Relaxed structures from a DFT study of interstitial H in amorphous In-Ga-Zn oxide (In:Ga:Zn = 4:1:1)

They can include metastable forms and reference structures, such as a clean host or a free molecule. Learned potentials proposed many of the starting structures, and made any amorphous part.

A periodic cell (Ga12HIn48O102Zn12, charge +1), relaxed in HSE06:
175
Lattice="13.1555 0 0 0 13.1555 0 0 0 13.1555" pbc="T T T"
O 1.15 0.598 0.184
O 4.88 3.401 0.245
In 3.619 7.286 0.188
In 7.184 6.893 0.433
In 8.886 3.725 0.492
O 9.621 11.118 0.606
Ga 11.454 1.506 0.828
In 5.994 1.665 0.803
O 2.407 5.57 0.771
O 2.448 11.456 0.815
O 9.638 1.737 1.041
In 3.011 0.405 1.142
O 12.173 5.299 1.204
In 10.575 6.67 1.15
O 0.795 8.208 1.242
O 11.664 12.882 1.212
In 0.412 11.966 1.258
O 5.343 10.948 1.432
O 7.408 0.169 1.559
O 8.918 7.941 1.582
In 3.667 4.162 1.69
O 7.377 3.049 1.798
In 3.578 9.962 1.922
In 0.726 6.24 2.036
O 9.744 4.732 2.117
O 6.466 5.933 2.082
O 12.102 2.502 2.24
O 3.817 7.905 2.157
O 2.732 2.362 2.255
O 4.766 0.56 2.407
O 12.35 10.684 2.52
In 10.433 11.47 2.508
Ga 11.643 4.258 2.651
O 1.313 0.047 2.905
In 8.566 1.496 2.87
O 11.838 7.307 2.944
In 6.259 12.1 2.869
In 0.817 2.231 3.208
O 0.669 4.404 3.239
In 7.778 4.832 3.216
In 0.028 8.924 3.182
O 8.512 10.895 3.282
In 5.151 6.954 3.409
O 2.025 10.089 3.415
O 6.308 8.715 3.471
In 8.363 8.712 3.458
O 3.897 5.056 3.555
O 10.117 0.02 3.824
O 1.56 7.046 3.897
In 3.802 1.615 3.981
O 7.317 0.378 4.239
O 8.706 6.499 4.299
O 8.368 3.093 4.384
O 11.202 4.685 4.439
O 5.311 11.128 4.434
O 5.364 2.794 4.521
In 1.647 11.914 4.575
In 2.094 5.104 4.701
In 10.784 6.892 4.66
O 10.113 8.912 4.68
O 6.27 5.608 4.767
Zn 8.597 12.158 4.781
O 12.795 1.99 4.951
O 2.25 2.759 5.05
In 2.44 8.696 5.021
In 11.689 0.317 5.13
O 3.146 0.12 5.216
Ga 5.849 9.479 5.248
O 4.493 8.068 5.306
Ga 5.079 4.362 5.447
O 0.165 8.83 5.436
O 12.896 11.842 5.414
Zn 9.517 4.132 5.502
In 6.948 1.951 5.647
O 7.489 8.577 5.724
Ga 7.378 6.684 5.86
In 12.462 3.8 5.992
O 2.669 10.62 6.008
In 4.516 12.047 6.202
O 0.781 5.198 6.307
O 3.706 5.238 6.357
In 9.26 9.355 6.508
O 8.756 11.457 6.535
Zn 12.708 10.271 6.624
Ga 1.867 1.944 6.674
O 8.392 5.354 6.699
O 11.414 6.68 6.653
In 0.341 7.167 6.805
O 5.762 0.544 6.908
O 2.401 7.702 6.87
O 5.667 10.448 6.941
O 8.403 1.334 6.987
O 5.97 3.562 6.954
O 10.66 3.711 7.01
Ga 4.211 7.047 6.987
O 11.147 0.407 7.144
O 6.088 6.834 7.313
O 1.467 0.337 7.522
O 0.336 2.714 7.545
O 10.965 9.959 7.635
Zn 10.447 11.819 7.704
Zn 9.975 2.092 7.812
Ga 2.433 10.554 7.841
In 7.565 12.764 7.762
O 3.2 2.576 7.855
In 10.05 5.802 7.974
Zn 12.841 0.298 8.106
O 8.974 7.94 8.074
O 0.674 10.544 8.239
O 3.637 11.972 8.232
In 5.185 1.998 8.365
In 3.114 4.585 8.436
In 7.168 4.572 8.39
O 3.838 6.529 8.834
Zn 7.092 7.784 8.784
O 0.424 7.341 8.913
O 3.414 9.403 8.918
In 5.15 10.605 9.066
O 9.059 4.522 9.228
O 9.121 12.036 9.208
In 2.53 0.28 9.35
Ga 0.416 3.173 9.307
O 6.787 2.738 9.373
O 6.547 12.208 9.445
In 10.33 8.75 9.459
O 11.965 12.427 9.54
O 6.82 9.488 9.639
O 9.922 1.658 9.707
O 1.431 4.687 9.685
In 2.308 7.867 9.725
H 12.803 8.54 9.677
O 12.048 3.973 9.926
O 6.927 6.095 9.908
O 10.609 6.682 9.86
O 4.293 1.123 10.079
In 12.513 5.985 10.116
Ga 10.352 13.097 10.123
O 0.916 1.619 10.178
O 4.287 4.086 10.199
O 12.214 9.075 10.278
In 0.126 10.922 10.285
Ga 7.913 10.883 10.276
Zn 8.041 2.222 10.666
In 5.01 5.981 10.678
O 1.781 12.09 10.694
Zn 8.875 5.405 10.915
O 9.405 9.874 10.889
Zn 10.884 2.875 10.986
O 1.499 9.251 11.187
O 4.692 11.218 11.185
Zn 5.638 13.035 11.169
O 3.035 6.69 11.361
In 4.014 2.582 11.637
O 9.176 3.427 11.693
In 1.74 5.12 11.892
O 0.198 6.479 11.886
In 2.785 10.768 11.926
O 7.339 11.503 11.945
O 10.186 13.058 11.9
Ga 0.728 1.774 12.043
O 7.071 1.166 12.054
O 2.035 3.12 12.234
O 12.108 2.167 12.381
In 13.051 8.579 12.527
O 12.859 10.82 12.519
O 5.385 6.449 12.638
O 7.244 8.749 12.731
In 5.835 10.218 12.701
Zn 11.211 11.688 12.728
O 4.395 0.785 12.76
O 8.818 5.827 12.82
O 11.041 8.18 12.946
In 9.243 9.246 12.925
O 3.896 9.294 12.969
In 8.445 12.927 12.982

A periodic cell (Ga12HIn48O102Zn12, charge -1), relaxed in r2SCAN:
175
Lattice="13.1555 0 0 0 13.1555 0 0 0 13.1555" pbc="T T T"
In 3.602 7.284 0.128
O 1.099 0.518 0.152
O 4.904 3.331 0.405
In 8.847 3.722 0.448
In 7.138 6.919 0.41
O 9.583 11.143 0.638
Ga 11.431 1.501 0.825
O 2.41 5.552 0.76
O 2.42 11.425 0.816
In 5.98 1.608 0.881
O 9.61 1.727 1.003
In 2.965 0.368 1.179
O 12.141 5.289 1.21
In 10.51 6.655 1.21
O 0.761 8.23 1.262
In 0.371 11.913 1.264
O 11.636 12.886 1.255
O 5.349 10.944 1.425
O 7.419 0.15 1.57
O 8.854 7.97 1.591
In 3.658 4.17 1.741
O 7.393 3.051 1.817
In 3.574 9.954 1.906
In 0.717 6.232 1.977
O 9.734 4.719 2.115
O 6.431 5.931 2.063
O 3.792 7.888 2.125
O 2.703 2.346 2.258
O 12.052 2.485 2.273
O 4.735 0.483 2.451
O 12.289 10.655 2.53
In 10.384 11.501 2.555
Ga 11.638 4.263 2.678
O 1.315 0.026 2.904
In 8.59 1.503 2.878
In 6.325 12.027 2.89
O 11.778 7.287 2.981
In 0.793 2.219 3.215
O 0.642 4.401 3.225
In 7.782 4.844 3.19
In 13.141 8.9 3.204
In 5.153 6.984 3.39
O 2.005 10.087 3.412
O 8.445 10.959 3.382
O 6.276 8.774 3.451
In 8.357 8.756 3.484
O 3.911 5.078 3.595
O 10.103 0.05 3.871
O 1.545 7.045 3.864
In 3.793 1.595 3.991
O 7.292 0.385 4.206
O 8.71 6.574 4.242
O 5.385 2.809 4.373
O 8.395 3.127 4.36
O 5.248 11.144 4.444
O 11.198 4.681 4.48
In 1.636 11.91 4.598
In 2.077 5.112 4.688
O 6.306 5.648 4.744
O 10.119 8.967 4.732
In 10.774 6.923 4.752
Zn 8.584 12.281 4.941
O 12.807 1.962 4.986
O 2.231 2.777 5.034
In 2.419 8.698 5.017
In 11.671 0.299 5.222
Ga 5.809 9.496 5.248
O 3.076 0.185 5.319
Ga 5.1 4.362 5.325
O 4.497 8.044 5.299
O 0.123 8.792 5.439
O 12.854 11.78 5.369
Zn 9.523 4.098 5.527
In 6.962 1.96 5.599
O 7.475 8.617 5.705
Ga 7.435 6.733 5.811
In 12.485 3.789 6.021
O 2.657 10.631 6.009
In 4.55 12.09 6.235
O 0.808 5.191 6.313
O 3.765 5.258 6.296
Ga 1.874 1.844 6.634
In 9.22 9.452 6.554
Zn 12.658 10.254 6.614
O 8.638 1.263 6.655
O 8.464 5.425 6.65
O 8.741 11.525 6.659
O 6.092 3.541 6.788
O 11.39 6.658 6.754
O 5.782 0.585 6.868
In 0.328 7.153 6.853
O 2.404 7.702 6.851
O 5.555 10.354 6.944
Ga 4.226 7.075 6.987
O 10.671 3.723 7.066
O 11.227 0.417 7.244
O 6.152 6.805 7.327
O 1.407 0.283 7.55
O 0.353 2.713 7.567
O 10.974 9.995 7.683
Zn 9.993 2.046 7.782
O 3.224 2.485 7.772
Ga 2.42 10.582 7.847
Zn 10.448 11.855 7.796
In 7.616 13.129 7.979
In 10.045 5.625 8.057
O 8.949 8.043 8.107
O 0.664 10.36 8.198
O 3.635 12.006 8.235
In 3.23 4.556 8.267
In 6.938 4.857 8.254
Zn 12.853 0.435 8.357
In 5.235 2.106 8.384
O 3.846 6.565 8.809
O 0.577 6.984 8.896
Zn 7.134 7.871 8.868
O 3.387 9.43 8.939
O 7.157 1.797 9.065
In 5.133 10.606 9.072
O 5.139 4.16 9.236
O 8.742 4.389 9.183
Ga 0.449 3.282 9.307
O 9.123 12.191 9.301
In 2.532 0.312 9.361
O 6.517 12.171 9.448
In 10.34 8.775 9.498
O 11.966 12.31 9.583
O 10.206 1.734 9.677
In 2.28 7.861 9.702
O 6.79 9.523 9.739
O 1.811 4.414 9.753
O 10.335 6.587 9.948
O 12.163 4.227 9.967
O 6.971 6.269 10.017
O 4.258 1.255 10.135
O 0.741 1.595 10.131
Ga 10.45 0.002 10.187
In 0.065 10.678 10.22
In 12.348 6.378 10.286
Ga 7.898 10.964 10.281
O 12.153 8.822 10.44
Zn 8.123 2.324 10.553
In 4.994 5.889 10.628
O 1.694 12.025 10.58
Zn 8.736 5.465 10.867
O 9.391 9.964 10.907
Zn 10.99 3.04 10.955
Zn 5.685 13.108 11.128
O 1.494 9.23 11.203
O 4.649 11.304 11.18
O 3.022 6.68 11.321
H 3.983 4.303 11.353
O 9.22 3.455 11.633
In 3.928 2.556 11.81
In 1.748 5.059 11.843
In 2.74 10.801 11.894
Ga 0.649 1.71 12.024
O 0.224 6.452 12.02
O 7.314 11.6 11.956
O 10.245 13.113 11.959
O 7.06 1.293 12.068
O 1.908 3.04 12.335
O 12.069 2.208 12.397
In 12.995 8.588 12.544
O 5.366 6.41 12.609
O 12.834 10.8 12.561
O 7.213 8.783 12.71
In 5.81 10.269 12.656
Zn 11.184 11.658 12.747
O 4.366 0.732 12.803
O 8.755 5.799 12.832
O 3.885 9.307 12.934
In 9.219 9.268 12.928
O 10.98 8.137 12.988
In 8.452 13.031 12.961

A periodic cell (Ga12HIn48O102Zn12, charge -1), relaxed in HSE06:
175
Lattice="13.1555 0 0 0 13.1555 0 0 0 13.1555" pbc="T T T"
In 3.66 7.275 0.13
O 1.129 0.531 0.184
O 4.864 3.324 0.445
In 8.846 3.726 0.437
In 7.161 6.921 0.408
O 9.602 11.136 0.618
Ga 11.439 1.509 0.844
O 2.423 5.595 0.754
O 2.421 11.424 0.827
In 5.979 1.619 0.873
O 9.628 1.755 1.031
In 2.981 0.358 1.192
O 12.139 5.32 1.238
In 10.525 6.69 1.225
O 0.712 8.219 1.252
In 0.375 11.928 1.283
O 11.641 12.891 1.253
O 5.333 10.927 1.455
O 7.421 0.15 1.558
O 8.873 7.977 1.591
In 3.552 4.134 1.738
O 7.397 3.052 1.797
In 3.558 9.934 1.893
In 0.729 6.236 1.973
O 9.725 4.727 2.091
O 6.472 5.956 2.065
O 3.823 7.886 2.111
O 2.701 2.3 2.292
O 12.083 2.511 2.267
O 4.754 0.494 2.437
In 10.389 11.489 2.533
Ga 11.581 4.259 2.648
O 12.304 10.676 2.579
O 1.281 0.021 2.92
In 8.577 1.503 2.865
In 6.306 12.053 2.882
O 11.754 7.318 2.994
O 0.772 4.405 3.167
In 7.778 4.833 3.18
In 13.149 8.892 3.188
In 0.801 2.229 3.252
In 5.159 6.962 3.379
O 2.026 10.076 3.414
O 8.479 10.935 3.351
O 6.29 8.731 3.476
In 8.352 8.747 3.473
O 3.911 5.069 3.565
O 1.54 7.088 3.837
O 10.104 0.028 3.854
In 3.806 1.575 4.008
O 7.307 0.398 4.194
O 8.703 6.548 4.237
O 8.39 3.119 4.349
O 5.374 2.783 4.434
O 11.2 4.684 4.447
O 5.396 11.151 4.505
In 1.659 11.9 4.581
In 2.107 5.153 4.654
O 6.297 5.621 4.735
In 10.754 6.913 4.742
O 10.081 8.934 4.749
Zn 8.563 12.241 4.908
O 12.744 2.009 4.977
O 2.223 2.714 5.042
In 2.42 8.702 5.027
O 3.184 0.055 5.207
In 11.67 0.312 5.165
O 4.487 8.03 5.284
Ga 5.816 9.467 5.267
Ga 5.118 4.341 5.369
O 0.115 8.791 5.447
O 12.909 11.853 5.432
Zn 9.517 4.1 5.515
In 6.981 1.942 5.617
O 7.456 8.585 5.731
Ga 7.422 6.709 5.795
In 12.468 3.825 6.013
O 2.614 10.612 6.02
O 0.775 5.237 6.193
O 3.765 5.242 6.304
In 4.59 12.073 6.255
O 8.467 5.427 6.643
In 9.191 9.418 6.555
Zn 12.605 10.235 6.561
O 8.644 11.47 6.629
O 8.638 1.237 6.696
Ga 1.84 1.977 6.709
O 11.389 6.621 6.729
O 6.129 3.533 6.812
In 0.323 7.141 6.826
O 2.396 7.669 6.824
O 5.785 0.592 6.888
O 10.666 3.702 7.047
Ga 4.222 7.062 6.964
O 5.462 10.289 6.976
O 11.241 0.288 7.192
O 6.141 6.777 7.314
O 1.465 0.387 7.563
O 0.423 2.894 7.562
O 10.949 9.998 7.65
Zn 10.288 11.828 7.729
Zn 10.083 1.981 7.756
O 3.255 2.565 7.78
Ga 2.375 10.68 7.845
In 7.581 0.002 8.023
In 10.04 5.622 8.039
Zn 12.94 12.847 8.033
O 8.953 8.053 8.129
O 0.576 10.771 8.159
O 3.627 12.047 8.245
In 3.245 4.598 8.313
In 6.946 4.874 8.258
In 5.225 2.128 8.397
O 3.851 6.611 8.808
O 0.545 7.081 8.876
Zn 7.128 7.883 8.855
O 3.25 9.5 8.963
O 7.113 1.792 9.109
In 5.07 10.601 9.089
O 5.15 4.201 9.241
O 8.744 4.428 9.18
Ga 0.492 3.247 9.343
O 9.095 12.179 9.297
In 2.503 0.344 9.413
In 10.367 8.772 9.492
O 6.49 12.147 9.451
O 11.968 12.282 9.649
O 10.166 1.714 9.668
In 2.275 7.86 9.727
O 6.715 9.512 9.74
O 1.784 4.498 9.761
O 10.405 6.587 9.902
O 12.186 4.169 9.99
O 6.974 6.287 10.008
O 4.244 1.282 10.147
O 0.936 1.678 10.249
In 12.39 6.288 10.241
Ga 10.455 13.143 10.158
In 0.069 10.704 10.294
Ga 7.853 10.933 10.274
O 12.152 8.898 10.444
Zn 8.137 2.299 10.566
In 5.018 5.912 10.623
O 1.712 12.015 10.605
Zn 8.747 5.476 10.861
O 9.331 9.906 10.875
Zn 10.991 2.989 10.96
Zn 5.662 13.116 11.119
O 1.487 9.23 11.226
O 4.64 11.291 11.205
H 3.994 4.296 11.334
O 3.059 6.696 11.323
O 9.228 3.449 11.637
In 3.918 2.566 11.836
In 1.779 5.091 11.852
In 2.74 10.79 11.912
O 10.208 13.11 11.932
O 0.235 6.458 11.972
O 7.307 11.576 11.957
O 7.059 1.275 12.086
Ga 0.697 1.769 12.1
O 12.088 2.193 12.414
O 1.939 3.112 12.451
In 12.974 8.579 12.527
O 5.402 6.414 12.594
O 12.836 10.805 12.604
In 5.803 10.275 12.683
Zn 11.197 11.703 12.742
O 4.36 0.745 12.809
O 8.749 5.795 12.818
O 7.207 8.801 12.763
O 3.886 9.301 12.941
In 9.214 9.276 12.912
In 8.436 13.004 12.949
O 10.965 8.141 12.975

A periodic cell (Ga12HIn48O102Zn12, charge -1), relaxed in r2SCAN:
175
Lattice="13.1555 0 0 0 13.1555 0 0 0 13.1555" pbc="T T T"
In 3.607 7.283 0.127
O 1.082 0.509 0.163
O 4.912 3.324 0.423
In 8.817 3.697 0.416
In 7.138 6.925 0.422
O 9.587 11.138 0.628
Ga 11.436 1.494 0.82
O 2.414 5.553 0.762
O 2.41 11.408 0.815
In 5.959 1.572 0.894
O 9.615 1.73 0.993
In 2.945 0.357 1.201
O 12.146 5.279 1.209
In 10.511 6.643 1.204
O 0.766 8.224 1.263
In 0.362 11.898 1.255
O 11.633 12.879 1.25
O 5.356 10.94 1.427
O 7.446 0.128 1.594
O 8.865 7.963 1.592
In 3.658 4.168 1.743
O 7.393 3.039 1.82
In 3.582 9.949 1.898
In 0.716 6.225 1.985
O 9.73 4.701 2.092
O 6.436 5.926 2.067
O 3.805 7.885 2.122
O 2.71 2.342 2.269
O 12.056 2.477 2.27
O 4.738 0.464 2.464
O 12.287 10.645 2.522
In 10.378 11.495 2.54
Ga 11.614 4.247 2.66
O 1.319 0.018 2.904
In 8.593 1.494 2.873
In 6.341 12.012 2.897
O 11.793 7.278 2.977
In 0.801 2.221 3.211
O 0.665 4.397 3.228
In 7.787 4.825 3.178
In 13.149 8.899 3.204
In 5.162 6.98 3.393
O 6.289 8.765 3.45
O 2.017 10.078 3.412
O 8.456 10.946 3.393
In 8.37 8.748 3.483
O 3.929 5.072 3.6
O 10.115 0.04 3.866
O 1.559 7.041 3.866
In 3.807 1.592 3.997
O 7.304 0.377 4.219
O 8.731 6.552 4.245
O 5.4 2.803 4.379
O 8.407 3.119 4.362
O 11.208 4.672 4.468
O 5.264 11.135 4.452
In 1.667 11.901 4.593
In 2.096 5.108 4.687
O 6.326 5.641 4.748
O 10.137 8.953 4.729
In 10.796 6.915 4.751
Zn 8.603 12.279 4.945
O 12.812 1.955 4.974
O 2.243 2.771 5.04
In 2.43 8.692 5.017
In 11.708 0.268 5.186
O 3.096 0.176 5.322
Ga 5.115 4.357 5.324
O 4.51 8.04 5.299
Ga 5.824 9.488 5.251
O 0.132 8.779 5.44
O 12.887 11.756 5.357
Zn 9.532 4.107 5.515
In 6.978 1.953 5.604
O 7.495 8.611 5.695
Ga 7.463 6.729 5.802
In 12.508 3.785 5.999
O 2.673 10.622 6.014
In 4.57 12.083 6.243
O 0.828 5.184 6.313
O 3.785 5.257 6.3
In 9.238 9.45 6.546
Ga 1.895 1.841 6.641
Zn 12.679 10.245 6.614
O 8.652 1.25 6.663
O 8.485 5.428 6.67
O 8.761 11.518 6.662
O 6.112 3.537 6.791
O 11.405 6.632 6.757
O 5.796 0.583 6.875
In 0.343 7.144 6.852
O 2.416 7.7 6.853
O 10.689 3.708 7.048
Ga 4.235 7.076 6.986
O 5.571 10.341 6.952
O 11.273 0.377 7.215
O 6.166 6.817 7.319
O 1.434 0.281 7.558
O 0.365 2.707 7.556
Zn 10.095 1.98 7.7
O 10.996 9.982 7.678
O 3.244 2.49 7.773
Zn 10.468 11.838 7.807
Ga 2.431 10.584 7.851
In 7.628 13.111 7.977
In 10.082 5.567 8.063
O 8.951 8.059 8.105
In 6.92 4.9 8.231
O 0.674 10.368 8.205
O 3.652 12.001 8.24
In 3.24 4.559 8.269
Zn 12.882 0.408 8.364
In 5.254 2.111 8.391
O 3.865 6.568 8.811
O 0.597 6.977 8.893
Zn 7.143 7.886 8.862
O 3.392 9.432 8.949
O 7.147 1.731 9.111
In 5.143 10.601 9.085
O 5.154 4.168 9.23
O 8.706 4.353 9.187
Ga 0.464 3.281 9.293
O 9.145 12.199 9.3
In 2.557 0.309 9.372
O 6.539 12.149 9.447
In 10.351 8.766 9.484
O 10.281 1.76 9.63
O 11.97 12.31 9.589
In 2.292 7.86 9.708
O 1.824 4.409 9.755
O 6.792 9.513 9.764
O 12.171 4.243 9.925
O 10.331 6.559 9.93
O 6.988 6.275 10.009
O 4.275 1.259 10.137
O 0.75 1.598 10.129
Ga 10.458 0.024 10.186
Zn 8.344 2.561 10.229
In 0.071 10.672 10.229
In 12.357 6.392 10.28
Ga 7.916 10.957 10.282
O 12.164 8.793 10.428
In 5.006 5.883 10.635
O 1.699 12.026 10.584
Zn 8.741 5.508 10.873
O 9.412 9.954 10.895
Zn 11.064 3.051 10.978
Zn 5.734 13.14 11.114
O 1.499 9.231 11.21
O 4.666 11.324 11.184
O 3.029 6.673 11.322
H 4.006 4.294 11.353
O 9.287 3.478 11.614
In 3.947 2.549 11.827
In 1.755 5.054 11.846
In 2.759 10.807 11.893
Ga 0.674 1.7 12.023
O 0.227 6.444 12.019
O 7.354 11.579 11.959
O 10.245 13.14 11.955
O 6.98 1.264 12.144
O 1.919 3.039 12.339
O 12.098 2.208 12.404
In 12.997 8.581 12.548
O 12.815 10.792 12.544
O 5.374 6.411 12.609
O 7.221 8.782 12.716
In 5.826 10.28 12.653
Zn 11.171 11.667 12.732
O 4.3 0.728 12.82
O 8.738 5.788 12.835
O 3.901 9.306 12.924
In 9.225 9.269 12.922
In 8.435 13.072 12.941
O 10.978 8.116 12.97

A periodic cell (Ga12HIn48O102Zn12, charge -1), relaxed in HSE06:
175
Lattice="13.1555 0 0 0 13.1555 0 0 0 13.1555" pbc="T T T"
In 3.709 7.258 0.113
O 1.107 0.51 0.202
In 8.768 3.696 0.368
In 7.187 6.942 0.403
O 4.731 3.308 0.598
O 9.601 11.139 0.607
O 2.424 5.65 0.698
O 2.396 11.382 0.827
Ga 11.447 1.514 0.853
In 5.913 1.612 0.941
O 9.643 1.801 1.043
In 2.97 0.295 1.209
In 10.542 6.702 1.229
O 12.144 5.305 1.307
O 0.691 8.231 1.259
In 0.349 11.909 1.284
O 11.624 12.896 1.252
O 5.338 10.906 1.46
O 7.459 0.132 1.598
O 8.9 7.989 1.586
O 7.38 3.05 1.795
In 3.287 4.089 1.816
In 3.563 9.908 1.882
O 9.674 4.721 2.037
In 0.75 6.243 1.955
O 6.517 5.994 2.062
O 3.833 7.866 2.102
O 2.697 2.137 2.329
O 12.107 2.529 2.276
O 4.774 0.425 2.462
In 10.366 11.484 2.516
Ga 11.419 4.212 2.602
O 12.28 10.663 2.571
In 8.569 1.495 2.861
O 1.24 4.358 2.943
In 6.338 12.019 2.887
O 1.211 13.114 2.948
O 11.751 7.332 2.995
In 7.759 4.809 3.163
In 13.148 8.897 3.196
In 0.82 2.198 3.264
In 5.176 6.946 3.366
O 2.036 10.052 3.417
O 8.472 10.924 3.365
O 6.299 8.72 3.474
In 8.362 8.738 3.47
O 3.993 5.052 3.599
O 1.539 7.085 3.828
O 10.117 0.011 3.852
In 3.839 1.527 4.03
O 7.324 0.394 4.22
O 8.739 6.523 4.237
O 8.411 3.116 4.342
O 5.398 2.748 4.436
O 11.232 4.66 4.414
O 5.422 11.139 4.523
In 1.682 11.867 4.586
In 2.182 5.188 4.659
O 6.339 5.607 4.735
In 10.777 6.917 4.746
O 10.094 8.932 4.747
Zn 8.58 12.244 4.918
O 12.736 1.998 4.96
In 2.429 8.691 5.027
In 11.719 0.258 5.119
O 2.231 2.678 5.053
O 3.198 0.02 5.227
Ga 5.122 4.333 5.319
O 4.497 8.021 5.28
Ga 5.828 9.454 5.269
O 12.939 11.812 5.447
Zn 9.528 4.114 5.496
O 0.116 8.77 5.451
In 6.999 1.938 5.631
O 7.479 8.583 5.715
Ga 7.46 6.709 5.774
In 12.483 3.796 6.01
O 2.622 10.586 6.037
O 0.753 5.235 6.094
O 3.791 5.231 6.311
In 4.618 12.058 6.273
In 9.204 9.429 6.545
Zn 12.622 10.21 6.576
O 8.663 11.475 6.641
O 8.652 1.242 6.72
Ga 1.873 1.967 6.728
O 8.498 5.435 6.658
O 11.403 6.595 6.729
O 6.14 3.534 6.802
In 0.336 7.117 6.817
O 2.404 7.63 6.804
O 5.801 0.588 6.903
O 10.679 3.69 7.028
Ga 4.24 7.057 6.954
O 5.477 10.266 6.991
O 11.286 0.256 7.153
O 6.165 6.796 7.291
O 1.483 0.391 7.597
O 0.458 2.913 7.564
Zn 10.198 1.909 7.666
O 10.964 9.992 7.652
O 3.287 2.561 7.788
Zn 10.31 11.821 7.752
Ga 2.385 10.686 7.86
In 10.077 5.568 8.038
Zn 12.967 12.816 8.04
In 7.59 13.143 8.028
O 8.954 8.076 8.118
In 6.926 4.921 8.207
O 0.583 10.765 8.174
In 3.28 4.59 8.318
O 3.641 12.045 8.257
In 5.252 2.129 8.423
O 3.883 6.614 8.794
Zn 7.134 7.913 8.836
O 0.577 7.044 8.863
O 3.257 9.499 8.971
In 5.08 10.603 9.109
O 7.112 1.727 9.173
O 5.183 4.211 9.233
O 8.709 4.385 9.164
Ga 0.516 3.257 9.35
O 9.116 12.209 9.302
In 2.528 0.35 9.445
In 10.363 8.775 9.476
O 6.505 12.136 9.459
O 10.291 1.756 9.608
O 11.959 12.275 9.649
In 2.293 7.853 9.721
O 1.828 4.485 9.768
O 6.723 9.511 9.765
O 10.381 6.558 9.88
O 12.213 4.209 9.968
O 7.01 6.297 9.97
Zn 8.415 2.604 10.131
Ga 10.464 0.023 10.164
O 4.255 1.303 10.169
In 12.386 6.345 10.243
O 0.943 1.69 10.269
In 0.062 10.693 10.306
Ga 7.864 10.944 10.282
O 12.163 8.841 10.411
In 5.05 5.912 10.61
O 1.713 12.007 10.606
Zn 8.756 5.532 10.848
O 9.356 9.921 10.861
Zn 11.086 3.017 11
Zn 5.682 0.015 11.137
O 1.48 9.225 11.226
O 4.651 11.309 11.211
H 4.065 4.276 11.348
O 3.089 6.692 11.297
O 9.303 3.472 11.596
In 1.788 5.104 11.84
O 10.188 0.01 11.934
In 3.935 2.578 11.911
In 2.754 10.782 11.905
O 0.228 6.458 11.98
O 7.338 11.575 11.965
Ga 0.729 1.767 12.124
O 6.923 1.276 12.219
O 12.122 2.203 12.44
O 1.934 3.134 12.491
In 12.975 8.579 12.532
O 5.45 6.423 12.562
O 12.793 10.8 12.577
In 5.819 10.292 12.68
Zn 11.168 11.736 12.729
O 4.282 0.728 12.826
O 8.732 5.779 12.799
O 7.226 8.816 12.757
O 10.962 8.112 12.936
O 3.904 9.291 12.926
In 9.229 9.292 12.9
In 8.389 13.085 12.923
